Relaxed structures: Y2SSe2

One point defect at a time was put into Y2SSe2: Se-on-S antisite; S-on-Se antisite. The perfect cell has 35 atoms. Its lattice was held, and the atoms relaxed.

A neutral Se-on-S antisite in Y2SSe2 (Immm), 35-atom cell, relaxed in r2SCAN (VASP):
{"group": "C2/m", "cell": {"a": 17.475, "b": 12.344, "c": 9.785, "beta": 112.23}, "sites": [["S", "4i", 0.0714, 0, 0.2145], ["S", "4i", 0.1428, 0.5, 0.9301], ["S", "4i", 0.2148, 0, 0.6422], ["Se", "2d", 0, 0.5, 0.5], ["Se", "4h", 0, 0.1792, 0.5], ["Se", "8j", 0.0709, 0.319, 0.2136], ["Se", "8j", 0.1441, 0.178, 0.9318], ["Se", "8j", 0.2144, 0.3191, 0.6428], ["Y", "4g", 0, 0.1552, 0], ["Y", "8j", 0.0731, 0.3405, 0.7188], ["Y", "8j", 0.1427, 0.1558, 0.4284], ["Y", "8j", 0.214, 0.3444, 0.1437]]}

A neutral Se-on-S antisite in Y2SSe2 (Immm), 35-atom cell, relaxed in PBEsol (VASP):
{"group": "C2/m", "cell": {"a": 17.317, "b": 12.138, "c": 9.668, "beta": 112.43}, "sites": [["S", "4i", 0.0714, 0, 0.2144], ["S", "4i", 0.1429, 0.5, 0.93], ["S", "4i", 0.2147, 0, 0.6422], ["Se", "2d", 0, 0.5, 0.5], ["Se", "4h", 0, 0.176, 0.5], ["Se", "8j", 0.0709, 0.3223, 0.2137], ["Se", "8j", 0.1443, 0.1746, 0.9322], ["Se", "8j", 0.2143, 0.3224, 0.6427], ["Y", "4g", 0, 0.1562, 0], ["Y", "8j", 0.0732, 0.3393, 0.7192], ["Y", "8j", 0.1427, 0.1568, 0.4284], ["Y", "8j", 0.214, 0.3435, 0.1438]]}

A neutral S-on-Se antisite in Y2SSe2 (Immm), 35-atom cell, relaxed in r2SCAN (VASP):
35
Lattice="-7.9743 -5.6712 0 1.9936 -8.5068 6.1722 -1.9936 8.5068 6.1722" pbc="T T T"
Y -7.97 -5.677 1.935
Y -3.987 -5.675 1.935
Y -3.987 0 1.931
Se -7.974 -2.836 2.232
Se -3.985 -2.839 2.231
Se -0.002 -2.843 2.231
Se -1.984 -5.672 3.95
Se -5.98 -0.006 3.949
Se -1.995 0.006 3.949
Se -5.978 -5.708 3.953
Y -5.981 -8.595 4.245
Y -5.979 -2.858 4.251
Y -1.996 -2.832 4.256
Y -1.995 2.858 4.251
S -3.993 -8.536 6.173
S 0.005 -8.478 6.173
S 0.004 -2.864 6.173
S -7.974 -2.836 6.165
S -3.988 -2.836 6.178
S -3.986 2.836 6.178
S -7.978 2.864 6.173
Y -5.985 -8.501 8.107
Y -5.994 -2.835 8.103
Y -1.993 -2.832 8.107
Y -1.98 2.835 8.103
Se -5.978 -5.664 8.403
Se -1.996 -5.668 8.403
Se -5.98 -0.007 8.402
Se -1.995 0.007 8.402
S -7.974 -2.836 9.971
Se -3.997 -2.835 10.122
Se -0.003 -2.799 10.125
Y -3.985 -5.674 10.428
Y -7.974 -5.583 10.417
Y -3.987 0 10.426

A neutral S-on-Se antisite in Y2SSe2 (Immm), 35-atom cell, relaxed in PBEsol (VASP):
35
Lattice="-7.8657 -5.6217 0 1.9664 -8.4325 6.0692 -1.9664 8.4325 6.0692" pbc="T T T"
Y -7.863 -5.627 1.915
Y -3.934 -5.626 1.914
Y -3.933 0 1.911
Se -7.866 -2.811 2.156
Se -3.93 -2.815 2.154
Se -0.002 -2.817 2.155
Se -5.897 -5.662 3.927
Se -1.957 -5.622 3.923
Se -5.898 -0.008 3.924
Se -1.968 0.008 3.924
Y -5.9 -8.524 4.165
Y -5.897 -2.836 4.168
Y -1.968 -2.807 4.173
Y -1.969 2.836 4.168
S -3.938 -8.461 6.071
S 0.005 -8.404 6.071
S -7.866 -2.811 6.061
S -3.933 -2.81 6.074
S 0.004 -2.838 6.072
S -7.87 2.838 6.072
S -3.933 2.81 6.074
Y -5.903 -8.427 7.985
Y -5.911 -2.81 7.976
Y -1.966 -2.806 7.984
Y -1.955 2.81 7.976
Se -5.897 -5.615 8.224
Se -1.969 -5.618 8.223
Se -5.898 -0.006 8.224
Se -1.968 0.006 8.224
S -7.866 -2.811 9.831
Se -3.942 -2.811 9.992
Se -0.003 -2.771 9.996
Y -3.931 -5.626 10.243
Y -7.865 -5.531 10.234
Y -3.933 0 10.241
